Relaxed structures from a DFT study of O on C's site next to interstitial H in SiC (F-43m)

They can include metastable forms and reference structures, such as a clean host or a free molecule. Learned potentials proposed many of the starting structures, and made any amorphous part.

A periodic cell (C127HOSi128, charge +1), relaxed in DD-r2SCAN (15.3% exact exchange):
257
Lattice="-8.6886 8.6886 8.6886 8.6886 -8.6886 8.6886 8.6886 8.6886 -8.6886" pbc="T T T"
Si 8.648 6.524 -6.484
C 7.579 5.428 -5.416
C 5.422 7.609 -5.422
C 9.766 7.6 -5.431
Si 4.34 4.343 -4.337
Si 8.684 4.345 -4.344
Si 6.502 6.519 -4.333
Si 10.857 6.515 -4.344
Si 4.34 8.696 -4.334
C 3.256 3.254 -3.252
C 7.603 3.257 -3.258
C 11.945 3.264 -3.262
C 5.424 5.43 -3.251
C 9.771 5.431 -3.261
C 3.257 7.607 -3.252
C 7.598 7.605 -3.257
C 5.425 9.788 -3.251
C 3.241 12 -3.204
Si 4.346 2.171 -2.171
Si 8.698 2.18 -2.173
Si 13.028 2.179 -2.173
Si 2.171 4.343 -2.168
Si 6.515 4.344 -2.171
Si 10.86 4.348 -2.173
Si 4.341 6.517 -2.167
Si 8.686 6.516 -2.171
Si 2.169 8.689 -2.17
Si 6.517 8.692 -2.169
Si 4.346 10.868 -2.154
C 7.619 1.095 -1.084
C 11.946 1.092 -1.085
C 16.268 1.1 -1.088
C 5.43 3.255 -1.086
C 9.777 3.263 -1.085
C 3.256 5.43 -1.086
C 7.601 5.43 -1.086
C 11.945 5.43 -1.086
C 5.43 7.606 -1.085
C 9.777 7.597 -1.086
C 3.257 9.779 -1.085
H 1.868 14.12 -1.085
Si 8.703 0.006 0.002
Si 13.028 0.006 0.004
Si 17.337 0.032 0.008
Si 2.169 2.172 -0.001
Si 6.517 2.169 -0.003
Si 10.863 2.178 0.002
Si 15.191 2.183 0.003
Si 4.341 4.343 -0.004
Si 8.686 4.344 0
Si 2.171 6.517 -0.003
Si 6.516 6.517 0
Si 10.86 6.513 0.001
Si 4.346 8.689 0
Si 2.17 10.86 -0.01
Si 1.977 15.254 0.05
C 3.267 12.006 1.027
C 7.622 -1.08 1.093
C 11.946 -1.079 1.094
C 16.275 -1.08 1.093
C 1.078 1.085 1.084
C 5.425 1.073 1.08
C 9.78 1.092 1.09
C 14.11 1.094 1.093
C 3.257 3.254 1.081
C 7.598 3.256 1.086
C 11.945 3.264 1.091
C 1.089 5.43 1.081
C 5.424 5.431 1.08
C 9.771 5.43 1.09
C -1.086 7.603 1.087
C 3.256 7.607 1.081
C 7.603 7.603 1.087
C 1.087 9.784 1.083
C 5.434 9.78 1.081
C 1.031 14.109 1.129
Si 8.703 -2.171 2.179
Si 13.028 -2.169 2.179
Si 2.157 -0.011 2.161
Si 6.518 -0.004 2.169
Si 10.861 0.009 2.182
Si 15.191 0.008 2.18
Si -0.004 2.175 2.175
Si 4.34 2.165 2.163
Si 8.684 2.17 2.17
Si 13.029 2.182 2.18
Si -2.172 4.347 2.176
Si 2.174 4.343 2.167
Si 6.502 4.341 2.162
Si 10.857 4.346 2.173
Si 0.009 6.518 2.165
Si 4.34 6.518 2.166
Si 8.684 6.515 2.173
Si -2.172 8.688 2.174
Si 2.173 8.694 2.165
Si 6.516 8.69 2.172
Si -0.005 10.861 2.172
Si 4.353 10.879 2.155
Si 2.17 13.044 2.173
C 5.425 -1.093 3.246
C 3.256 1.068 3.24
C -1.069 5.429 3.249
C 7.58 5.433 3.245
C 3.258 9.795 3.239
C 1.087 11.951 3.249
C 7.619 -3.257 3.268
C 11.946 -3.258 3.265
C 9.78 -1.083 3.265
C -1.09 1.088 3.261
C 7.598 1.084 3.256
C 11.944 1.104 3.277
C -3.263 3.265 3.272
C 1.091 3.255 3.253
C 5.422 3.252 3.251
C 9.767 3.261 3.26
C 3.258 5.43 3.253
C -3.254 7.597 3.264
C 1.092 7.607 3.252
C 5.422 7.608 3.251
C 9.775 7.599 3.268
C -1.086 9.775 3.259
C -3.266 11.942 3.267
Si 4.346 -4.343 4.344
Si 6.517 -2.175 4.342
Si -0.004 0.003 4.348
Si 4.34 -0.01 4.337
Si 8.684 -0.003 4.342
Si -2.171 2.176 4.348
Si 2.173 2.163 4.336
Si 6.503 2.164 4.337
Si 0.014 4.343 4.339
Si 4.339 4.341 4.338
Si 8.648 4.337 4.314
Si -2.139 6.52 4.326
Si 2.176 6.519 4.339
Si 6.499 6.519 4.337
Si 10.859 6.506 4.345
Si 0.01 8.694 4.34
Si 4.341 8.699 4.334
Si 8.684 8.688 4.345
Si -2.172 10.86 4.345
Si 2.173 10.868 4.339
Si 8.698 -4.346 4.352
Si 10.863 -2.171 4.351
Si 10.846 2.184 4.356
Si -4.342 4.362 4.353
Si -4.336 8.67 4.363
C 7.603 -5.431 5.43
C 5.43 -3.259 5.428
C 9.777 -3.258 5.436
C 3.257 -1.092 5.427
C 7.598 -1.087 5.429
C 1.091 1.08 5.427
C 5.422 1.078 5.425
C 9.767 1.087 5.434
C -1.066 3.252 5.425
C 3.257 3.251 5.423
C 7.586 3.252 5.425
C -3.209 5.426 5.41
C 1.094 5.431 5.427
C 5.422 5.43 5.427
C 9.72 5.441 5.389
C -1.07 7.607 5.427
C 3.258 7.61 5.423
C 7.579 7.611 5.423
C -3.254 9.769 5.437
C 1.092 9.781 5.426
C 5.422 9.782 5.426
C -5.422 7.543 5.49
Si 8.684 -6.517 6.518
Si 6.516 -4.343 6.517
Si 4.341 -2.176 6.516
Si 8.686 -2.172 6.517
Si 2.174 -0.006 6.516
Si 6.502 -0.011 6.514
Si 8.648 2.141 6.51
Si 0.014 2.166 6.516
Si 4.339 2.166 6.513
Si -2.131 4.336 6.509
Si 2.176 4.341 6.514
Si 6.502 4.341 6.513
Si 10.667 4.296 6.468
Si -4.195 6.532 6.501
Si 0.016 6.52 6.513
Si 4.339 6.519 6.514
Si 8.647 6.53 6.504
Si -6.518 8.689 6.528
Si -2.14 8.707 6.514
Si 2.176 8.694 6.514
Si 6.499 8.697 6.514
C 5.424 -5.423 7.602
C 9.771 -5.433 7.603
C 7.601 -3.258 7.603
C 5.424 -1.093 7.604
C 9.771 -1.083 7.603
C -1.069 1.077 7.601
C 3.258 1.08 7.603
C 7.58 1.072 7.605
C -3.209 3.238 7.599
C 9.72 3.216 7.614
C 1.094 3.254 7.603
C 5.423 3.254 7.602
O -4.86 5.429 7.602
C -1.068 5.43 7.603
C 3.258 5.43 7.603
C 7.592 5.43 7.603
C -3.209 7.623 7.607
C 1.094 7.606 7.603
C 5.423 7.606 7.604
C 9.719 7.645 7.593
C -5.431 9.77 7.603
Si 4.341 -4.34 8.69
Si 8.686 -4.344 8.689
Si 6.516 -2.173 8.689
Si 0.009 -0.008 8.691
Si 4.34 -0.007 8.691
Si 8.684 0 8.688
Si -2.139 2.153 8.692
Si 2.176 2.166 8.692
Si 6.499 2.164 8.692
Si -4.194 4.328 8.705
Si 0.016 4.341 8.692
Si 4.339 4.341 8.692
Si 8.647 4.331 8.702
Si -2.131 6.525 8.697
Si 2.176 6.519 8.692
Si 6.502 6.52 8.693
Si -4.343 8.681 8.672
C -5.448 7.549 9.721
C 7.598 -5.429 9.777
C 5.43 -3.258 9.778
C 3.256 -1.092 9.779
C 1.092 1.079 9.78
C 5.422 1.078 9.78
C -1.07 3.254 9.779
C 3.258 3.25 9.783
C 7.579 3.25 9.783
C -3.209 5.434 9.795
C 1.094 5.43 9.779
C 5.422 5.431 9.779
Si 4.346 -2.173 10.862
Si 2.173 -0.008 10.867
Si 0.01 2.167 10.866
Si 4.341 2.161 10.872
Si -2.139 4.341 10.88
Si 2.176 4.341 10.867
Si 6.499 4.342 10.87
Si -4.343 6.499 10.853
C -1.086 1.086 11.947
C -3.254 3.264 11.942
C -5.431 5.43 11.942
C 3.258 -3.258 11.952
C 3.258 1.066 11.967
C 1.092 3.253 11.954
Si -2.172 2.173 13.032
Si 2.173 2.166 13.041
C 1.087 1.077 14.123

A periodic cell (C127HOSi128, charge +3), relaxed in r2SCAN:
257
Lattice="-8.7133 8.7133 8.7133 8.7133 -8.7133 8.7133 8.7133 8.7133 -8.7133" pbc="T T T"
Si 8.701 6.541 -6.532
C 11.965 5.421 -5.417
C 5.446 7.626 -5.446
Si 8.712 4.357 -4.353
Si 6.535 6.538 -4.359
Si 4.355 8.71 -4.356
Si 13.076 4.333 -4.326
Si 10.886 6.534 -4.33
C 7.624 3.269 -3.269
C 11.978 3.259 -3.258
C 5.448 5.448 -3.272
C 9.799 5.444 -3.263
C 7.629 7.625 -3.273
C 5.444 9.806 -3.266
C 3.273 11.994 -3.254
Si 4.362 2.209 -2.202
Si 8.717 2.182 -2.182
Si 13.071 2.171 -2.17
Si 6.538 4.364 -2.183
Si 10.891 4.354 -2.171
Si 4.357 6.535 -2.181
Si 8.711 6.536 -2.174
Si 6.535 8.711 -2.18
Si 4.352 10.873 -2.177
C 3.251 1.118 -1.114
C 7.621 1.088 -1.088
C 11.979 1.087 -1.086
C 5.446 3.273 -1.093
C 9.8 3.266 -1.087
C 14.161 3.263 -1.086
C 3.267 5.448 -1.091
C 7.623 5.447 -1.089
C 11.98 5.444 -1.087
C 1.088 7.624 -1.089
C 5.448 7.624 -1.092
C 3.266 9.799 -1.09
C 1.098 11.989 -1.083
O 3.239 14.183 -1.065
Si 4.386 0.131 -0.071
Si 8.72 0.002 -0.002
Si 13.067 0 0.002
Si 17.415 0.003 0.007
Si 2.172 2.204 -0.001
Si 6.545 2.197 -0.008
Si 10.891 2.177 -0.001
Si 15.248 2.176 0.003
Si -0.002 4.361 0.002
Si 4.357 4.366 -0.002
Si 8.713 4.359 -0.002
Si 13.071 4.354 0
Si 2.177 6.534 0
Si 6.535 6.535 0
Si -0.001 8.709 0
Si 4.358 8.703 0
Si 2.177 10.869 -0.004
Si 6.544 10.879 0.012
Si 2.07 15.258 0.01
Si 4.428 12.983 0.085
C 7.62 -1.089 1.089
C 11.98 -1.088 1.091
C 1.111 1.073 1.082
C 5.443 1.099 1.089
C 9.8 1.088 1.09
C 14.16 1.089 1.091
C -1.084 3.262 1.09
C 3.267 3.272 1.089
C 7.624 3.27 1.09
C 11.98 3.266 1.089
C 1.087 5.447 1.091
C 5.446 5.448 1.09
C 9.801 5.446 1.089
C -1.09 7.624 1.09
C 3.267 7.624 1.089
C 7.624 7.624 1.09
C 1.09 9.804 1.087
C 5.444 9.802 1.088
C 3.257 11.988 1.081
C 1.094 14.139 1.073
C -1.087 16.335 1.087
Si 8.72 -2.18 2.18
Si 13.067 -2.176 2.178
Si 2.173 0.038 2.216
Si 6.537 -0.002 2.177
Si 10.89 -0.001 2.177
Si 15.243 0.002 2.181
Si 0 2.18 2.184
Si 4.356 2.199 2.181
Si 8.709 2.175 2.173
Si 13.069 2.178 2.176
Si 2.176 4.364 2.181
Si 6.533 4.36 2.177
Si 10.889 4.353 2.168
Si 0 6.538 2.178
Si 4.355 6.535 2.179
Si 8.713 6.534 2.174
Si 2.178 8.709 2.177
Si 6.537 8.707 2.181
Si -0.003 10.888 2.177
Si 4.367 10.874 2.193
Si 2.171 13.056 2.195
Si 4.386 -2.25 2.309
C 7.621 -3.266 3.267
C 11.979 -3.265 3.265
C 1.111 -1.096 3.252
C 5.443 -1.09 3.277
C 9.8 -1.089 3.267
C -1.086 1.088 3.267
C 3.282 1.086 3.265
C 7.616 1.086 3.265
C 11.982 1.093 3.271
C -3.269 3.269 3.272
C 1.09 3.266 3.268
C 5.446 3.27 3.268
C 9.8 3.266 3.267
C -1.094 5.443 3.272
C 3.266 5.447 3.268
C 7.626 5.448 3.27
C 11.98 5.445 3.264
C 1.088 7.625 3.267
C 5.444 7.624 3.267
C -1.089 9.803 3.266
C 3.264 9.804 3.266
C 7.624 9.801 3.268
C 1.087 11.979 3.267
C 5.445 11.977 3.271
C -1.082 14.159 3.262
Si 13.071 -4.348 4.35
Si 10.878 2.165 4.344
Si 8.698 4.344 4.342
Si 13.066 4.358 4.338
Si -2.169 6.546 4.344
Si 10.89 6.531 4.334
Si -2.174 10.9 4.348
Si 8.717 -4.361 4.361
Si 6.545 -2.187 4.376
Si 10.891 -2.179 4.355
Si 0 0.005 4.359
Si 4.356 0.002 4.378
Si 8.709 -0.006 4.353
Si -2.179 2.179 4.357
Si 2.175 2.185 4.363
Si 6.528 2.176 4.355
Si 0.002 4.358 4.359
Si 4.353 4.36 4.357
Si 2.179 6.537 4.357
Si 6.528 6.534 4.355
Si 0.005 8.717 4.351
Si 4.357 8.71 4.36
Si 8.71 8.712 4.353
Si 2.178 10.887 4.362
Si 6.54 10.883 4.365
C 7.624 -5.448 5.447
C 11.978 -5.437 5.437
C 9.8 -3.266 5.444
C 7.624 -1.088 5.449
C 11.98 -1.089 5.444
C 1.09 1.089 5.444
C 5.446 1.09 5.449
C 9.8 1.088 5.445
C -1.094 3.27 5.449
C 3.268 3.266 5.445
C 7.622 3.267 5.445
C 1.088 5.446 5.446
C 5.443 5.446 5.445
C -1.09 7.623 5.446
C 3.266 7.625 5.446
C 7.623 7.622 5.444
C -3.269 9.806 5.443
C 1.087 9.802 5.446
C 5.446 9.8 5.448
C 5.446 -3.272 5.451
C 3.267 -1.09 5.451
C -3.285 5.441 5.463
C 9.811 5.452 5.454
Si 10.802 4.271 6.449
Si -4.286 6.62 6.448
Si 8.712 -6.532 6.536
Si 6.538 -4.361 6.543
Si 10.891 -4.35 6.533
Si 4.357 -2.181 6.544
Si 8.713 -2.181 6.538
Si 2.176 0.002 6.543
Si 6.533 -0.002 6.538
Si 10.889 -0.01 6.532
Si 0.002 2.18 6.537
Si 4.353 2.179 6.539
Si 8.698 2.163 6.522
Si -2.164 4.359 6.538
Si 2.179 4.358 6.536
Si 6.521 4.353 6.532
Si 0.009 6.538 6.533
Si 4.353 6.536 6.536
Si 8.684 6.529 6.525
Si -2.158 8.734 6.513
Si 2.18 8.713 6.536
Si 6.531 8.711 6.537
C 9.799 -5.441 7.623
C 7.623 -3.268 7.626
C 1.087 -1.088 7.625
C 5.446 -1.089 7.626
C -1.094 1.093 7.622
C 3.266 1.09 7.626
C 7.626 1.091 7.627
C -3.285 3.285 7.619
C 1.088 3.268 7.624
C 5.443 3.267 7.625
C -1.092 5.447 7.626
C 3.266 5.446 7.625
C 7.618 5.444 7.622
C -3.287 7.626 7.633
C 1.088 7.624 7.625
C 5.444 7.624 7.625
C 9.808 7.608 7.605
Si 2.177 -2.178 8.713
Si 6.535 -2.179 8.713
Si 0 -0.001 8.716
Si 4.355 0 8.713
Si 2.179 2.178 8.715
Si 6.528 2.176 8.712
Si 8.684 4.347 8.707
Si 0.009 4.355 8.716
Si 4.353 4.357 8.714
Si -2.149 6.537 8.715
Si 2.18 6.536 8.714
Si 6.523 6.535 8.714
H -4.529 7.108 9.288
C -5.433 7.564 9.742
C 5.448 -3.27 9.803
C 3.267 -1.09 9.802
C 1.088 1.089 9.803
C 5.444 1.089 9.803
C -1.09 3.267 9.802
C 3.266 3.267 9.804
C 7.623 3.265 9.801
C 1.088 5.446 9.803
C 5.444 5.447 9.803
C -3.287 5.454 9.805
Si 6.535 -4.358 10.889
Si 4.358 -2.179 10.882
Si 2.178 -0.001 10.887
Si 6.537 0.003 10.886
Si 0.005 2.173 10.896
Si 4.357 2.181 10.889
Si -2.157 4.334 10.912
Si 2.18 4.357 10.892
Si 6.531 4.358 10.889
C 1.09 -1.091 11.983
C 5.444 -1.09 11.98
C 3.264 1.088 11.982
C 1.087 3.268 11.98
C 5.446 3.27 11.979
Si 4.367 0.014 13.052
Si 2.178 2.184 13.066
C 3.257 -1.098 14.167
C 1.087 1.088 14.157
Si 2.171 0.017 15.235
C -1.082 1.083 16.338

A periodic cell (C127HOSi128, charge +1), relaxed in r2SCAN:
257
Lattice="-8.7133 8.7133 8.7133 8.7133 -8.7133 8.7133 8.7133 8.7133 -8.7133" pbc="T T T"
Si 8.673 6.543 -6.503
C 7.601 5.444 -5.432
C 5.437 7.63 -5.437
C 9.794 7.622 -5.446
C 7.62 9.805 -5.443
Si 8.709 4.358 -4.357
Si 10.888 6.534 -4.356
Si 8.709 8.716 -4.353
Si 4.352 4.355 -4.35
Si 6.521 6.538 -4.345
Si 4.353 8.721 -4.346
C 3.266 3.263 -3.262
C 7.624 3.267 -3.268
C 11.979 3.273 -3.271
C 5.439 5.445 -3.26
C 9.799 5.446 -3.27
C 3.266 7.628 -3.262
C 7.62 7.626 -3.266
C 5.441 9.815 -3.26
C 3.251 12.033 -3.215
Si 4.358 2.178 -2.177
Si 8.722 2.186 -2.18
Si 13.065 2.185 -2.179
Si 2.178 4.356 -2.175
Si 6.534 4.356 -2.177
Si 10.891 4.36 -2.179
Si 4.354 6.536 -2.174
Si 8.711 6.535 -2.178
Si 2.175 8.713 -2.176
Si 6.535 8.716 -2.175
Si 4.358 10.899 -2.161
C 7.641 1.099 -1.087
C 11.98 1.095 -1.089
C 16.314 1.103 -1.091
C 5.446 3.264 -1.089
C 9.805 3.273 -1.088
C 3.265 5.446 -1.089
C 7.623 5.446 -1.089
C 11.979 5.446 -1.089
C 5.446 7.627 -1.088
C 9.805 7.619 -1.089
C 3.267 9.807 -1.088
H 1.878 14.159 -1.088
Si 8.727 0.006 0.002
Si 13.065 0.006 0.004
Si 17.386 0.031 0.008
Si 2.175 2.178 -0.001
Si 6.535 2.175 -0.003
Si 10.893 2.184 0.001
Si 15.234 2.189 0.003
Si 4.354 4.356 -0.004
Si 8.711 4.357 0
Si 2.178 6.536 -0.003
Si 6.534 6.535 0
Si 10.891 6.532 0.001
Si 4.358 8.714 0
Si 2.177 10.891 -0.01
Si 1.984 15.299 0.051
C 3.276 12.04 1.031
C 7.644 -1.083 1.096
C 11.98 -1.082 1.097
C 16.321 -1.083 1.096
C 1.081 1.089 1.087
C 5.441 1.076 1.083
C 9.808 1.095 1.093
C 14.15 1.097 1.096
C 3.266 3.263 1.084
C 7.62 3.265 1.089
C 11.979 3.273 1.094
C 1.092 5.445 1.084
C 5.439 5.446 1.083
C 9.799 5.445 1.093
C -1.089 7.625 1.09
C 3.266 7.628 1.084
C 7.624 7.625 1.09
C 1.09 9.812 1.086
C 5.45 9.807 1.084
C 1.034 14.149 1.133
Si 8.727 -2.177 2.185
Si 13.065 -2.175 2.185
Si 2.163 -0.011 2.168
Si 6.536 -0.004 2.175
Si 10.892 0.009 2.188
Si 15.234 0.008 2.187
Si -0.004 2.181 2.181
Si 4.353 2.171 2.169
Si 8.709 2.176 2.176
Si 13.066 2.188 2.186
Si -2.178 4.36 2.182
Si 2.18 4.356 2.173
Si 6.521 4.354 2.168
Si 10.888 4.358 2.179
Si 0.009 6.537 2.171
Si 4.352 6.536 2.172
Si 8.709 6.534 2.179
Si -2.179 8.713 2.18
Si 2.179 8.719 2.171
Si 6.535 8.714 2.178
Si -0.005 10.892 2.178
Si 4.366 10.909 2.161
Si 2.177 13.081 2.179
C 3.268 9.822 3.248
C 7.641 -3.266 3.277
C 11.98 -3.268 3.274
C 5.441 -1.096 3.255
C 9.808 -1.086 3.274
C 3.265 1.071 3.25
C 7.62 1.087 3.266
C 11.978 1.107 3.286
C -3.273 3.274 3.281
C 1.094 3.264 3.262
C 5.437 3.261 3.26
C 9.794 3.27 3.269
C -1.072 5.444 3.258
C 3.267 5.446 3.262
C 7.601 5.448 3.254
C -3.263 7.619 3.273
C 1.095 7.629 3.261
C 5.438 7.629 3.26
C 9.803 7.62 3.277
C -1.089 9.803 3.268
C -3.276 11.976 3.276
C 1.09 11.985 3.259
Si 4.353 -0.01 4.35
Si 2.179 2.17 4.348
Si 6.521 2.171 4.35
Si 8.673 4.349 4.326
Si -2.146 6.538 4.338
Si 6.517 6.538 4.349
Si 4.353 8.724 4.346
Si 4.358 -4.356 4.356
Si 8.722 -4.358 4.365
Si 6.535 -2.182 4.354
Si 10.893 -2.177 4.363
Si 8.709 -0.003 4.355
Si -2.177 2.182 4.361
Si 10.876 2.189 4.368
Si -4.355 4.374 4.365
Si 0.014 4.356 4.351
Si 4.351 4.353 4.351
Si 2.182 6.538 4.351
Si 10.89 6.524 4.357
Si -4.348 8.696 4.375
Si 0.01 8.719 4.352
Si 8.708 8.713 4.358
Si -2.179 10.891 4.358
Si 2.179 10.899 4.351
C 7.624 -5.447 5.446
C 5.446 -3.268 5.443
C 3.266 -1.095 5.442
C 7.62 -1.09 5.444
C 1.094 1.083 5.443
C 5.437 1.081 5.44
C 9.794 1.09 5.449
C -1.07 3.261 5.44
C 3.266 3.26 5.439
C 7.608 3.261 5.44
C -3.218 5.442 5.425
C 1.097 5.446 5.442
C 5.438 5.445 5.443
C 9.747 5.456 5.404
C -1.073 7.629 5.442
C 3.268 7.632 5.439
C 7.601 7.632 5.438
C 1.095 9.809 5.441
C 5.438 9.81 5.441
C 9.805 -3.267 5.452
C -5.437 7.565 5.505
C -3.263 9.798 5.452
Si 8.709 -6.535 6.537
Si 6.534 -4.356 6.535
Si 4.354 -2.183 6.535
Si 8.711 -2.179 6.535
Si 2.18 -0.006 6.535
Si 6.521 -0.011 6.533
Si 8.673 2.147 6.528
Si 0.014 2.172 6.534
Si 4.351 2.172 6.532
Si -2.137 4.348 6.527
Si 10.698 4.306 6.485
Si 2.182 4.354 6.533
Si 6.52 4.353 6.532
Si 0.015 6.538 6.532
Si 4.351 6.538 6.532
Si 8.671 6.548 6.522
Si -4.205 6.552 6.518
Si -6.537 8.714 6.546
Si -2.146 8.732 6.532
Si 2.182 8.719 6.532
Si 6.517 8.721 6.533
C 5.439 -5.439 7.624
C 9.799 -5.449 7.625
C 7.623 -3.268 7.625
C 5.439 -1.096 7.625
C 9.799 -1.086 7.624
C -1.072 1.08 7.623
C 3.267 1.083 7.625
C 7.601 1.076 7.627
C -3.218 3.246 7.621
C 9.747 3.225 7.635
C 1.097 3.264 7.625
C 5.438 3.264 7.624
O -4.872 5.445 7.624
C -1.071 5.446 7.625
C 3.267 5.446 7.625
C 7.614 5.446 7.625
C -3.218 7.645 7.629
C 1.097 7.628 7.624
C 5.438 7.628 7.625
C 9.747 7.667 7.614
C -5.447 9.798 7.624
Si 4.354 -4.352 8.715
Si 8.711 -4.356 8.714
Si 6.534 -2.179 8.714
Si 0.009 -0.008 8.716
Si 4.352 -0.007 8.715
Si 8.709 0 8.713
Si -2.146 2.159 8.717
Si 2.182 2.172 8.717
Si 6.517 2.17 8.717
Si -4.205 4.339 8.731
Si 8.671 4.344 8.727
Si 0.015 4.353 8.717
Si 4.351 4.354 8.717
Si -2.137 6.543 8.722
Si 2.182 6.538 8.717
Si 6.52 6.538 8.717
Si -4.355 8.706 8.697
C 7.62 -5.445 9.805
C 5.446 -3.267 9.806
C 3.266 -1.095 9.807
C 1.095 1.083 9.808
C 5.438 1.081 9.808
C -1.073 3.263 9.807
C 3.268 3.26 9.811
C 7.601 3.259 9.811
C -3.218 5.45 9.824
C 1.097 5.445 9.807
C 5.438 5.446 9.807
C -5.463 7.572 9.751
Si 4.358 -2.179 10.893
Si 2.179 -0.008 10.898
Si 0.01 2.173 10.898
Si 4.353 2.168 10.903
Si -2.146 4.353 10.911
Si 2.182 4.354 10.898
Si 6.517 4.354 10.9
Si -4.355 6.518 10.885
C 3.267 -3.267 11.986
C -1.089 1.089 11.982
C 3.268 1.069 12.001
C -3.263 3.273 11.976
C 1.095 3.263 11.988
C -5.447 5.446 11.977
Si -2.179 2.179 13.07
Si 2.179 2.172 13.078
C 1.09 1.08 14.164
